Relaxed structures from a DFT study of a C dangling bond (backed by three Si) near the interface of Al2O3 on 4H-SiC(0001)

They can include metastable forms and reference structures, such as a clean host or a free molecule. Learned potentials proposed many of the starting structures, and made any amorphous part.

A reaction's end (Al50C75H4O81Si75, charge +1, net moment 1 μB), relaxed in r2SCAN:
285
Lattice="11.0974 0 0 -0.4268 11.0892 0 0.2194 0.2714 24.2736" pbc="T T T"
C 8.179 0.776 0.119
C 10.327 3.064 0.205
C 7.306 3.721 0.207
C 4.283 4.423 0.172
C 6.484 6.638 0.218
C 8.677 8.887 0.247
C 5.582 9.612 0.182
C 0.058 0.052 0.277
C 5.178 1.5 0.31
C 3.416 7.502 0.301
C 0.493 8.184 0.32
C 2.597 10.47 0.282
C 2.216 2.322 0.367
C 1.296 5.228 0.399
C 9.459 5.927 0.512
Si 6.485 0.25 0.809
Si 8.605 2.504 0.788
Si 5.606 3.252 0.844
Si 4.741 6.171 0.764
Si 6.885 8.379 0.794
Si 0.46 1.821 0.856
Si 7.718 5.418 0.883
Si 3.925 9.195 0.912
Si 0.905 9.931 0.929
Si 8.999 10.661 0.853
Si 3.499 1.064 0.982
Si 2.646 4.033 1.002
Si 1.759 6.952 0.997
Si 9.887 7.654 0.953
Si 10.719 4.699 1.067
C 6.472 0.28 2.724
C 8.603 2.503 2.719
C 5.605 3.251 2.748
C 4.737 6.208 2.706
C 6.909 8.419 2.71
C 9.024 10.645 2.748
C 3.477 1.042 2.825
C 0.494 1.777 2.759
C 2.623 4.006 2.848
C 7.738 5.452 2.783
C 1.762 6.942 2.844
C 9.897 7.683 2.818
C 3.894 9.188 2.783
C 0.924 9.906 2.793
C 10.725 4.714 2.897
Si 1.762 0.547 3.427
Si 9.871 1.283 3.391
Si 6.896 2.011 3.368
Si 3.919 2.771 3.441
Si 8.998 4.213 3.436
Si 6.02 4.978 3.389
Si 3.064 5.728 3.448
Si 8.164 7.184 3.402
Si 5.19 7.929 3.366
Si 2.201 8.679 3.442
Si 10.3 9.424 3.418
Si 7.317 10.144 3.38
Si 4.349 10.896 3.42
Si 0.919 3.482 3.465
Si 0.059 6.451 3.481
C 1.764 0.541 5.309
C 9.875 1.284 5.29
C 6.887 2.014 5.274
C 3.908 2.761 5.319
C 0.918 3.49 5.337
C 9.01 4.228 5.318
C 6.026 4.982 5.286
C 3.054 5.722 5.327
C 0.059 6.455 5.346
C 8.166 7.195 5.293
C 5.182 7.932 5.273
C 2.195 8.674 5.321
C 10.303 9.419 5.302
C 7.314 10.146 5.277
C 4.331 10.892 5.303
Si 6.465 0.29 5.919
Si 3.475 1.033 5.934
Si 0.483 1.766 5.945
Si 8.585 2.505 5.931
Si 5.619 3.255 5.925
Si 7.734 5.471 5.928
Si 4.76 6.215 5.937
Si 9.87 7.694 5.939
Si 6.884 8.426 5.923
Si 3.908 9.166 5.935
Si 0.913 9.904 5.942
Si 9.016 10.649 5.922
Si 2.627 3.992 5.951
Si 10.723 4.722 5.954
Si 1.77 6.948 5.959
C 6.454 0.287 7.802
C 3.472 1.035 7.813
C 0.487 1.766 7.824
C 8.58 2.509 7.817
C 5.619 3.261 7.809
C 2.624 3.991 7.83
C 10.725 4.725 7.831
C 7.743 5.479 7.808
C 4.758 6.215 7.822
C 1.767 6.941 7.836
C 9.871 7.698 7.811
C 6.879 8.427 7.809
C 3.898 9.166 7.824
C 0.915 9.896 7.821
C 9.014 10.65 7.804
Si 8.147 0.781 8.444
Si 5.184 1.532 8.432
Si 10.29 2.992 8.446
Si 4.336 4.487 8.449
Si 8.584 8.925 8.446
Si 10.729 11.124 8.443
Si 2.199 2.265 8.456
Si 7.32 3.769 8.46
Si 1.337 5.214 8.467
Si 9.447 5.978 8.452
Si 6.468 6.7 8.465
Si 3.474 7.441 8.465
Si 0.481 8.169 8.46
Si 5.605 9.654 8.467
Si 2.618 10.405 8.46
C 8.123 0.777 10.339
C 5.181 1.546 10.302
C 10.276 2.981 10.326
C 4.333 4.482 10.342
C 9.462 5.995 10.322
C 8.577 8.933 10.322
C 10.731 11.112 10.324
C 2.202 2.273 10.364
C 7.327 3.791 10.375
C 1.334 5.199 10.368
C 6.472 6.696 10.35
C 3.462 7.436 10.361
C 0.488 8.158 10.352
C 5.59 9.649 10.371
C 2.615 10.417 10.363
Si 0.479 1.756 10.913
Si 8.559 2.498 10.903
Si 5.626 3.261 10.929
Si 9 10.652 10.915
Si 6.409 0.289 10.986
Si 3.493 1.06 10.965
Si 2.629 3.997 10.954
Si 10.697 4.722 10.951
Si 7.793 5.533 11.041
Si 4.769 6.212 10.958
Si 1.756 6.913 10.972
Si 9.861 7.717 10.967
Si 6.877 8.417 11.004
Si 3.881 9.158 10.966
Si 0.91 9.879 10.957
H 0.506 1.709 12.389
H 4.736 6.184 12.45
O 10.595 4.669 12.536
O 9.073 10.738 12.549
O 6.181 0.344 12.617
O 3.632 1.151 12.645
O 8.435 2.444 12.566
O 5.609 3.195 12.602
O 2.773 4.015 12.635
O 1.833 6.866 12.636
O 9.748 7.896 12.62
O 6.909 8.28 12.602
O 3.751 9.25 12.62
O 0.887 9.689 12.603
O 8.017 5.691 12.676
Al 4.247 10.825 13.474
Al 4.011 2.911 13.567
Al 8.118 7.431 13.558
Al 9.349 4.129 13.656
Al 2.003 8.489 13.674
Al 10.163 9.446 13.688
Al 9.563 1.063 13.751
Al 6.903 2.372 13.754
Al 2.547 5.437 13.924
O 10.319 2.64 14.146
O 10.484 11.137 14.41
O 7.958 1.041 14.606
O 5.136 1.963 14.648
O 7.731 3.778 14.595
O 8.691 8.922 14.61
O 2.705 10.152 14.602
O 3.927 4.409 14.73
O 2.87 7.099 14.731
O 0.461 8.752 14.768
O 2.038 1.708 14.884
Al 1.099 11.084 14.858
O 1.26 4.574 14.962
O 9.75 5.256 15.048
Al 0.702 2.827 15.056
O 5.143 10.461 15.127
O 7.607 6.835 15.237
Al 7.928 5.15 15.717
Al 6.667 11.191 15.76
Al 0.127 5.516 15.968
Al 3.813 9.625 16.058
Al 8.13 8.395 16.203
Al 4.721 1.398 16.254
Al 4.427 4.413 16.416
Al 2.834 7.176 16.486
O 10.959 2.408 16.644
O 0.968 6.903 16.642
Al 0.369 8.632 16.583
O 0.587 10.688 16.606
O 6.215 4.399 16.755
O 4.523 8.017 16.817
O 6.383 1.381 16.901
O 2.302 8.894 16.859
O 7.346 10.026 16.884
O 3.466 11.129 17.029
O 4.032 2.795 17.145
O 9.693 8.489 17.126
O 8.858 5.064 17.313
O 3.243 5.552 17.273
Al 0.233 0.949 17.543
O 0.319 4.726 17.631
Al 6.838 2.961 17.673
Al 10.02 3.584 17.744
O 7.28 7.457 17.712
Al 1.916 10.46 17.849
O 8.516 2.623 18.067
Al 5.619 7.796 18.19
O 1.832 1.109 18.384
Al 1.85 5.197 18.397
Al 8.615 6.469 18.351
O 9.659 11.249 18.547
Al 3.249 2.145 18.585
O 0.552 9.088 18.624
Al 7.076 10.354 18.647
Al 9.859 9.089 18.909
O 5.519 9.498 18.887
O 2.345 3.587 19.214
O 10.593 2.668 19.264
O 6.147 3.468 19.345
Al 9.136 1.487 19.391
O 9.775 7.265 19.41
O 2.68 9.998 19.352
O 4.572 1.203 19.485
O 5.349 6.48 19.513
O 7.343 0.837 19.556
O 8.153 9.343 19.563
O 1.667 6.461 19.677
Al 4.286 10.491 19.666
O 8.116 5.5 19.762
Al 1.768 8.427 19.804
Al 6.451 5.119 19.932
Al 0.976 2.893 20.135
Al 5.922 2.054 20.435
O 3.334 8.123 20.636
Al 9.381 6.301 20.913
O 10.143 9.719 20.934
Al 4.407 6.891 21.042
O 1.49 1.411 21.065
O 9.6 1.173 21.205
O 0.647 4.236 21.214
Al 8.417 9.212 21.339
Al 1.505 5.847 21.425
O 4.485 10.327 21.436
Al 11.141 0.309 21.474
O 1.327 9.121 21.512
O 4.432 2.568 21.603
O 3.41 5.475 21.598
O 10.974 6.886 21.714
O 8.211 7.433 21.652
O 7.201 2.358 21.787
O 6.415 5.157 21.777
O 5.661 7.886 21.901
O 9.211 4.758 22.047
Al 3.001 9.339 22.034
O 7.23 10.386 21.957
Al 2.997 1.463 22.116
Al 10.894 8.616 22.245
Al 8.244 0.963 22.383
Al 7.635 3.974 22.518
Al 5.726 9.617 22.495
Al 3.952 4.076 22.61
Al 6.856 6.795 22.564
Al 10.808 4.301 22.759
O 2.742 10.975 23.035
O 9.328 9.106 23.096
O -0.058 11.248 23.127
O 2.605 2.838 23.168
O 1.209 5.349 23.238
O 3.387 8.038 23.163
H 5.372 1.767 23.49
H 1.114 8.266 23.585

A reaction's end (Al50C75H4O81Si75, charge +1, net moment 1 μB), relaxed in r2SCAN:
285
Lattice="11.0974 0 0 -0.4268 11.0892 0 0.2194 0.2714 24.2736" pbc="T T T"
C 8.158 0.789 0.111
C 8.922 8.983 0.058
C 10.315 3.064 0.217
C 7.294 3.729 0.207
C 4.261 4.403 0.176
C 6.437 6.609 0.23
C 0.484 8.168 0.235
C 5.541 9.614 0.175
C 0.078 0.107 0.272
C 5.163 1.493 0.311
C 3.42 7.489 0.28
C 2.573 10.468 0.265
C 2.208 2.318 0.377
C 1.288 5.208 0.386
C 9.435 5.947 0.519
Si 6.475 0.26 0.813
Si 8.594 2.514 0.79
Si 5.594 3.244 0.843
Si 4.683 6.131 0.772
Si 9.019 10.725 0.818
Si 0.458 1.839 0.892
Si 7.708 5.413 0.901
Si 1.714 6.973 0.9
Si 9.949 7.66 0.946
Si 6.51 8.275 0.941
Si 3.858 9.194 0.908
Si 0.868 9.89 0.877
Si 3.48 1.057 0.983
Si 2.623 4.025 1.014
Si 10.7 4.705 1.054
C 6.45 0.28 2.722
C 8.584 2.505 2.721
C 5.585 3.248 2.748
C 4.707 6.201 2.712
C 6.872 8.415 2.729
C 9.007 10.645 2.72
C 3.458 1.039 2.825
C 0.478 1.79 2.782
C 7.713 5.449 2.79
C 1.737 6.945 2.792
C 9.855 7.694 2.811
C 3.865 9.187 2.78
C 0.898 9.912 2.767
C 2.603 4.002 2.856
C 10.705 4.721 2.89
Si 1.741 0.544 3.423
Si 9.855 1.288 3.391
Si 6.878 2.014 3.371
Si 3.898 2.768 3.445
Si 8.984 4.213 3.438
Si 5.995 4.971 3.397
Si 3.023 5.731 3.438
Si 8.149 7.171 3.406
Si 5.124 7.917 3.399
Si 2.16 8.675 3.423
Si 10.284 9.429 3.406
Si 7.301 10.161 3.373
Si 4.324 10.896 3.422
Si 0.898 3.491 3.475
Si 0.041 6.459 3.462
C 1.746 0.54 5.307
C 9.855 1.283 5.288
C 6.869 2.014 5.275
C 3.889 2.761 5.322
C 0.898 3.495 5.343
C 8.992 4.229 5.319
C 6.005 4.981 5.29
C 3.029 5.725 5.321
C 0.039 6.46 5.334
C 8.144 7.196 5.29
C 5.158 7.931 5.285
C 2.172 8.673 5.308
C 10.284 9.423 5.293
C 7.298 10.146 5.268
C 4.313 10.89 5.302
Si 6.447 0.29 5.92
Si 3.456 1.033 5.936
Si 0.466 1.767 5.945
Si 8.568 2.506 5.934
Si 5.6 3.253 5.93
Si 7.715 5.47 5.931
Si 4.736 6.209 5.942
Si 9.853 7.698 5.933
Si 6.868 8.427 5.924
Si 3.88 9.168 5.937
Si 0.894 9.905 5.938
Si 9 10.649 5.921
Si 2.608 3.994 5.953
Si 10.705 4.728 5.955
Si 1.748 6.95 5.955
C 6.439 0.287 7.8
C 3.457 1.035 7.814
C 0.471 1.767 7.824
C 8.565 2.51 7.818
C 5.604 3.261 7.811
C 2.609 3.993 7.831
C 10.709 4.728 7.831
C 7.727 5.48 7.808
C 4.741 6.215 7.823
C 1.75 6.942 7.833
C 9.855 7.7 7.806
C 6.863 8.428 7.807
C 3.88 9.166 7.823
C 0.899 9.896 7.817
C 8.998 10.651 7.802
Si 8.133 0.782 8.447
Si 5.17 1.532 8.434
Si 10.276 2.994 8.448
Si 8.569 8.926 8.447
Si 10.714 11.125 8.444
Si 2.184 2.267 8.458
Si 7.306 3.77 8.463
Si 4.321 4.486 8.453
Si 1.322 5.216 8.47
Si 9.431 5.98 8.453
Si 6.452 6.702 8.466
Si 3.456 7.441 8.466
Si 0.465 8.17 8.459
Si 5.588 9.654 8.466
Si 2.601 10.405 8.462
C 8.112 0.778 10.34
C 5.171 1.546 10.303
C 10.265 2.983 10.328
C 4.322 4.482 10.344
C 9.449 5.998 10.32
C 8.565 8.934 10.322
C 10.72 11.111 10.323
C 2.192 2.273 10.364
C 7.315 3.794 10.374
C 1.323 5.199 10.369
C 6.459 6.699 10.35
C 3.448 7.436 10.359
C 0.475 8.158 10.35
C 5.578 9.647 10.367
C 2.603 10.417 10.364
Si 0.468 1.756 10.913
Si 8.546 2.501 10.909
Si 5.616 3.262 10.934
Si 8.989 10.653 10.919
Si 6.398 0.287 10.986
Si 3.483 1.06 10.969
Si 2.618 3.997 10.958
Si 10.685 4.726 10.953
Si 7.781 5.537 11.045
Si 4.757 6.213 10.959
Si 1.744 6.914 10.975
Si 9.85 7.719 10.97
Si 6.866 8.419 11.007
Si 3.87 9.157 10.966
Si 0.899 9.877 10.96
H 0.5 1.706 12.387
H 4.723 6.187 12.45
O 10.582 4.683 12.536
O 6.172 0.326 12.613
O 3.631 1.151 12.645
O 8.423 2.454 12.568
O 5.605 3.196 12.603
O 2.769 4.015 12.637
O 1.828 6.867 12.637
O 9.743 7.899 12.621
O 6.905 8.288 12.605
O 3.745 9.246 12.619
O 0.881 9.679 12.604
O 9.07 10.742 12.551
O 8.004 5.7 12.676
Al 4.245 10.821 13.477
Al 4.005 2.906 13.577
Al 8.115 7.439 13.565
Al 9.352 4.134 13.67
Al 2.004 8.487 13.683
Al 10.178 9.442 13.699
Al 9.571 1.061 13.753
Al 6.907 2.392 13.771
Al 2.558 5.441 13.926
O 10.328 2.641 14.126
O 10.503 11.14 14.4
O 7.966 1.046 14.606
O 5.153 1.974 14.648
O 7.743 3.791 14.611
O 8.703 8.927 14.621
O 2.715 10.165 14.601
O 3.939 4.413 14.727
O 2.885 7.103 14.725
O 0.467 8.736 14.778
O 2.053 1.732 14.865
Al 1.117 11.106 14.864
Al 0.708 2.841 15.042
O 1.269 4.584 14.955
O 9.765 5.247 15.068
O 5.152 10.481 15.136
O 7.622 6.837 15.242
Al 7.947 5.161 15.752
Al 6.694 11.189 15.77
Al 0.146 5.519 15.979
Al 3.831 9.634 16.067
Al 8.149 8.393 16.219
Al 4.755 1.391 16.252
Al 4.456 4.417 16.41
Al 2.863 7.181 16.482
O 10.961 2.424 16.619
Al 0.387 8.621 16.602
O 0.602 10.702 16.599
O 1.002 6.899 16.651
O 6.245 4.408 16.762
O 4.55 8.02 16.81
O 2.331 8.901 16.846
O 6.413 1.387 16.904
O 7.368 10.021 16.889
O 3.481 11.139 17.038
O 4.071 2.796 17.134
O 9.707 8.442 17.162
O 8.896 5.108 17.349
O 3.275 5.554 17.263
Al 0.234 0.968 17.529
O 0.351 4.722 17.634
Al 6.854 2.966 17.683
Al 10.038 3.599 17.745
O 7.305 7.461 17.717
Al 1.922 10.459 17.855
O 8.53 2.65 18.085
Al 5.644 7.798 18.187
O 1.841 1.125 18.365
Al 1.886 5.194 18.387
Al 8.696 6.553 18.373
O 9.626 11.248 18.474
Al 3.279 2.137 18.564
O 0.602 9.088 18.58
Al 7.118 10.335 18.663
O 5.54 9.502 18.874
Al 9.916 9.167 18.96
O 10.636 2.629 19.223
O 2.387 3.584 19.193
Al 9.157 1.481 19.383
O 6.187 3.484 19.362
O 2.693 10.021 19.368
O 4.605 1.213 19.473
O 5.373 6.473 19.502
O 9.848 7.315 19.48
O 7.372 0.824 19.574
O 8.166 9.306 19.588
O 1.704 6.445 19.676
Al 4.313 10.499 19.651
O 8.157 5.593 19.798
Al 1.781 8.427 19.812
Al 6.506 5.144 19.925
Al 1.022 2.848 20.088
Al 5.93 2.065 20.443
O 3.379 8.128 20.61
O 10.229 9.84 20.756
O 1.545 1.381 21.01
Al 9.447 6.335 20.961
Al 4.439 6.885 21.029
O 9.629 1.201 21.204
O 0.687 4.173 21.192
Al 8.616 9.237 21.337
Al 1.544 5.782 21.404
O 4.547 10.33 21.424
Al 11.181 0.295 21.478
O 1.368 9.098 21.519
O 4.432 2.557 21.611
O 3.442 5.465 21.593
O 7.208 2.357 21.796
O 6.47 5.176 21.78
O -0.024 6.807 21.761
O 8.343 7.479 21.814
O 5.733 7.876 21.853
Al 3.05 9.33 22.016
O 7.345 10.336 22.021
Al 2.978 1.442 22.116
O 9.251 4.739 22.053
Al 8.272 0.967 22.36
Al 5.791 9.594 22.45
Al 7.665 3.974 22.512
Al 3.936 4.053 22.609
Al 6.906 6.804 22.558
Al 0.153 8.402 22.587
Al 10.848 4.228 22.735
O 9.662 9.287 22.987
O 2.779 10.951 23.025
O 0.464 0.511 23.133
O 3.5 8.038 23.135
O 2.611 2.81 23.182
O 1.262 5.238 23.229
H 5.357 1.762 23.49
H 8.083 8.946 24.148

A reaction's end (Al50C75H4O81Si75, charge +1, net moment 1 μB), relaxed in r2SCAN:
285
Lattice="11.0974 0 0 -0.4268 11.0892 0 0.2194 0.2714 24.2736" pbc="T T T"
C 8.157 0.771 0.115
C 10.292 3.014 0.188
C 7.282 3.724 0.207
C 4.242 4.441 0.178
C 6.475 6.643 0.212
C 0.445 8.193 0.201
C 8.671 8.891 0.25
C 5.584 9.622 0.17
C 0.041 0.067 0.282
C 5.153 1.508 0.31
C 1.257 5.215 0.329
C 3.47 7.53 0.255
C 2.575 10.476 0.271
C 2.187 2.345 0.37
C 9.447 5.925 0.534
H 0.494 5.975 0.629
Si 6.468 0.254 0.801
Si 8.56 2.482 0.788
Si 5.578 3.257 0.845
Si 4.743 6.181 0.767
Si 6.882 8.388 0.786
Si 0.445 1.804 0.882
Si 7.695 5.424 0.887
Si 1.791 7.136 0.898
Si 3.932 9.229 0.902
Si 0.864 9.897 0.882
Si 8.984 10.662 0.853
Si 3.473 1.07 0.983
Si 2.63 4.041 1.032
Si 9.902 7.683 0.968
Si 10.577 4.581 1.085
C 6.457 0.286 2.72
C 8.585 2.507 2.719
C 5.586 3.258 2.748
C 4.727 6.217 2.702
C 6.898 8.426 2.706
C 9.012 10.653 2.749
C 3.46 1.049 2.825
C 0.479 1.788 2.773
C 7.72 5.456 2.786
C 1.75 6.958 2.765
C 9.872 7.687 2.83
C 3.883 9.198 2.773
C 0.906 9.914 2.771
C 2.602 4.017 2.856
C 10.711 4.709 2.89
Si 1.746 0.545 3.423
Si 9.856 1.286 3.397
Si 6.877 2.014 3.369
Si 3.904 2.774 3.444
Si 8.972 4.215 3.447
Si 6.003 4.983 3.392
Si 3.047 5.75 3.426
Si 8.148 7.191 3.406
Si 5.18 7.94 3.361
Si 2.183 8.694 3.422
Si 10.29 9.43 3.416
Si 7.305 10.15 3.377
Si 4.335 10.903 3.418
Si 0.905 3.483 3.478
Si 0.048 6.465 3.454
C 1.751 0.545 5.307
C 9.862 1.29 5.293
C 6.874 2.021 5.274
C 3.894 2.769 5.319
C 0.905 3.496 5.341
C 8.998 4.234 5.322
C 6.012 4.987 5.286
C 3.038 5.734 5.309
C 0.053 6.458 5.325
C 8.152 7.199 5.295
C 5.171 7.94 5.268
C 2.182 8.677 5.305
C 10.292 9.426 5.3
C 7.302 10.152 5.276
C 4.319 10.898 5.3
Si 6.453 0.295 5.919
Si 3.462 1.038 5.934
Si 0.471 1.77 5.947
Si 8.572 2.509 5.935
Si 5.606 3.261 5.927
Si 2.615 4.002 5.949
Si 7.72 5.478 5.932
Si 4.747 6.223 5.932
Si 9.86 7.699 5.931
Si 6.873 8.432 5.923
Si 3.895 9.171 5.929
Si 0.901 9.908 5.938
Si 9.004 10.653 5.923
Si 10.713 4.731 5.953
Si 1.758 6.955 5.951
C 6.444 0.292 7.801
C 3.462 1.04 7.811
C 0.478 1.771 7.824
C 8.57 2.514 7.819
C 5.609 3.266 7.809
C 2.615 3.999 7.827
C 10.715 4.732 7.828
C 7.732 5.483 7.809
C 4.747 6.221 7.816
C 1.757 6.946 7.829
C 9.863 7.702 7.804
C 6.869 8.432 7.808
C 3.888 9.171 7.819
C 0.906 9.9 7.817
C 9.005 10.655 7.804
Si 8.139 0.785 8.447
Si 5.175 1.536 8.432
Si 10.281 2.998 8.446
Si 4.327 4.493 8.449
Si 8.575 8.928 8.445
Si 10.72 11.128 8.443
Si 2.19 2.271 8.455
Si 7.311 3.774 8.463
Si 1.328 5.22 8.467
Si 9.437 5.983 8.452
Si 6.457 6.706 8.464
Si 3.464 7.447 8.462
Si 0.471 8.174 8.458
Si 5.595 9.659 8.466
Si 2.609 10.409 8.459
C 8.118 0.78 10.34
C 5.175 1.55 10.302
C 10.27 2.985 10.325
C 4.326 4.487 10.341
C 9.454 5.999 10.321
C 6.464 6.702 10.349
C 0.481 8.161 10.35
C 8.571 8.936 10.321
C 10.725 11.115 10.324
C 2.197 2.278 10.362
C 7.32 3.796 10.376
C 1.327 5.203 10.367
C 3.454 7.441 10.357
C 5.583 9.653 10.37
C 2.608 10.421 10.361
Si 0.473 1.76 10.912
Si 8.552 2.502 10.906
Si 5.62 3.265 10.931
Si 8.995 10.654 10.917
Si 6.403 0.293 10.986
Si 3.487 1.063 10.966
Si 2.623 4.001 10.954
Si 10.689 4.727 10.951
Si 7.784 5.54 11.044
Si 4.761 6.217 10.957
Si 1.749 6.918 10.973
Si 9.855 7.721 10.969
Si 6.872 8.422 11.006
Si 3.875 9.162 10.966
Si 0.905 9.881 10.959
H 0.503 1.712 12.387
H 4.727 6.19 12.448
O 10.584 4.673 12.535
O 6.18 0.345 12.616
O 3.63 1.152 12.643
O 8.431 2.447 12.567
O 5.607 3.196 12.602
O 2.771 4.016 12.634
O 1.831 6.87 12.636
O 9.746 7.899 12.621
O 6.909 8.29 12.605
O 3.752 9.253 12.619
O 0.887 9.686 12.604
O 9.073 10.739 12.551
O 8.004 5.703 12.676
Al 4.25 10.828 13.481
Al 4.009 2.906 13.568
Al 8.114 7.435 13.565
Al 9.352 4.122 13.666
Al 2.009 8.489 13.679
Al 10.171 9.441 13.696
Al 9.568 1.056 13.756
Al 6.905 2.37 13.759
Al 2.554 5.435 13.927
O 10.325 2.634 14.14
O 10.492 11.133 14.41
O 7.964 1.036 14.61
O 5.14 1.956 14.641
O 7.737 3.778 14.599
O 8.701 8.92 14.622
O 2.716 10.154 14.605
O 3.935 4.406 14.727
O 2.88 7.098 14.729
O 0.47 8.75 14.777
O 2.044 1.709 14.878
Al 1.107 11.082 14.865
O 1.265 4.571 14.958
Al 0.707 2.825 15.054
O 9.758 5.248 15.056
O 5.156 10.464 15.136
O 7.616 6.833 15.246
Al 7.935 5.149 15.732
Al 6.688 11.184 15.777
Al 0.137 5.513 15.972
Al 3.828 9.624 16.066
Al 8.15 8.391 16.222
Al 4.739 1.39 16.25
Al 4.444 4.411 16.411
Al 2.85 7.175 16.485
O 10.961 2.402 16.636
O 0.986 6.897 16.644
Al 0.38 8.624 16.599
O 0.596 10.686 16.61
O 6.232 4.399 16.756
O 4.54 8.013 16.817
O 6.398 1.384 16.898
O 2.319 8.893 16.86
O 7.372 10.022 16.902
O 3.477 11.13 17.034
O 4.053 2.792 17.135
O 9.709 8.462 17.155
O 8.874 5.07 17.327
O 3.26 5.548 17.265
Al 0.236 0.947 17.544
O 0.335 4.716 17.628
Al 6.851 2.957 17.675
Al 10.029 3.581 17.744
O 7.301 7.455 17.727
Al 1.924 10.459 17.856
O 8.527 2.62 18.07
Al 5.634 7.786 18.195
O 1.839 1.12 18.375
Al 1.869 5.19 18.387
Al 8.653 6.485 18.367
O 9.668 11.239 18.548
Al 3.272 2.139 18.573
O 0.582 9.082 18.618
Al 7.121 10.322 18.68
O 5.545 9.488 18.887
Al 9.902 9.081 18.967
O 2.37 3.582 19.202
O 10.609 2.653 19.25
O 6.17 3.463 19.349
Al 9.149 1.476 19.392
O 9.827 7.251 19.438
O 2.688 10.022 19.364
O 4.593 1.204 19.475
O 5.362 6.457 19.503
O 7.363 0.82 19.561
O 8.195 9.319 19.61
O 1.687 6.451 19.668
Al 4.309 10.487 19.655
O 8.14 5.518 19.781
Al 1.788 8.428 19.816
Al 6.479 5.117 19.928
Al 1.004 2.853 20.103
Al 5.93 2.047 20.434
O 3.389 8.135 20.59
Al 9.428 6.299 20.939
O 1.512 1.382 21.038
Al 4.433 6.891 21.034
O 10.217 9.7 20.962
O 9.614 1.165 21.202
O 0.673 4.192 21.198
Al 1.506 5.823 21.393
Al 8.519 9.196 21.398
O 4.518 10.341 21.425
Al 11.154 0.274 21.479
O 1.376 9.07 21.517
O 4.422 2.571 21.601
O 3.408 5.487 21.604
O 8.284 7.414 21.72
O 7.199 2.342 21.792
O 6.428 5.15 21.777
O 11.027 6.825 21.762
O 5.728 7.88 21.844
O 9.223 4.714 22.047
Al 3.034 9.345 22.013
O 7.271 10.359 21.969
Al 2.987 1.45 22.108
Al 8.253 0.944 22.368
Al 7.633 3.958 22.513
Al -0.011 8.527 22.503
Al 5.752 9.599 22.472
Al 3.934 4.071 22.602
Al 6.885 6.789 22.555
Al 10.812 4.225 22.721
O 2.756 10.968 23.025
O 0.393 0.355 23.137
O 3.544 8.073 23.119
O 9.376 9.157 23.117
O 2.603 2.819 23.176
O 1.235 5.237 23.232
H 5.348 1.772 23.489
